Computed properties of Pb3In2O5Se (P4/mmm)

Pb3In2O5Se was built from Ba3In2O5Se (P4/mmm; itself a constructed crystal) by replacing Ba by Pb.

Method
PBEsol: plane-wave DFT (VASP), gave the structure
HSE06: hybrid DFT (VASP), at the PBEsol geometry
SevenNet-0: machine-learned potential, relaxed for itself
r2SCAN: meta-GGA DFT (VASP), relaxed for itself

Computing times, on virtual CPUs of a shared Intel Xeon server
Method | k-points | One run
PBEsol (VASP) | 6×6×2 | 2.1 min on 1 CPU
r2SCAN (VASP) | 6×6×2 | 2.7 min on 2 CPUs
SCAN0 (VASP) | 4×4×1 | 4.6 min on 8 CPUs
HSE06 (VASP) | 4×4×1 | 4.5 min on 8 CPUs
SevenNet-0 | n/a | under 1 s on 1 CPU
One run is the wall time to compute the 11-atom cell from scratch, at fixed geometry with those k-points, plus any analysis of its bands, orbitals and charges, which differs between methods.

A machine-learned potential finds that this structure, once disturbed, distorts and gains at least 102 meV per atom. Spin-orbit coupling is left out of the properties listed below, though the crystal holds Pb. A review of the runs doubts the band gap from SCAN0 (VASP), as the step to a band edge, which was taken from another method's bands, may not hold here. A review of the runs doubts the band gap from SCAN0 (VASP), as the k-points may have missed a band edge, or a crossing of bands.

Structure
Tetragonal, P4/mmm (No. 123), with a = 4.166 Å, c = 10.790 Å
O 1c (1/2, 1/2, 0), 4i (0, 1/2, 0.2138)
Se 1d (1/2, 1/2, 1/2)
In 2h (1/2, 1/2, 0.1928)
Pb 1a (0, 0, 0), 2g (0, 0, 0.3516)

In has 5 O at 2.08 to 2.10 and 1 Se at 3.31 Å.

Properties
Property | Method and value
Band gap (eV) | PBEsol gives 0.03, HSE06 gives 0.63, r2SCAN gives 0.45
Formation energy (eV/atom) | PBEsol gives −1.113, SevenNet-0 gives −1.095, r2SCAN gives −1.259
Volume per atom (Å³) | PBEsol gives 17.02, SevenNet-0 gives 18.17, r2SCAN gives 17.33
Harmonic-mean electron mass (m_e) | r2SCAN gives 0.197
Harmonic-mean hole mass (m_e) | r2SCAN gives 0.49
Highest TO phonon at Γ (cm⁻¹) | PBEsol gives 665, SevenNet-0 gives 606, r2SCAN gives 678

SCAN0 typically makes a semiconductor's gap 0.7 eV too wide. The hybrid SCAN0 in the program VASP disagrees on the band gap, giving 1.74 eV.

Stability
At 0 K, PBEsol finds it unstable against strain.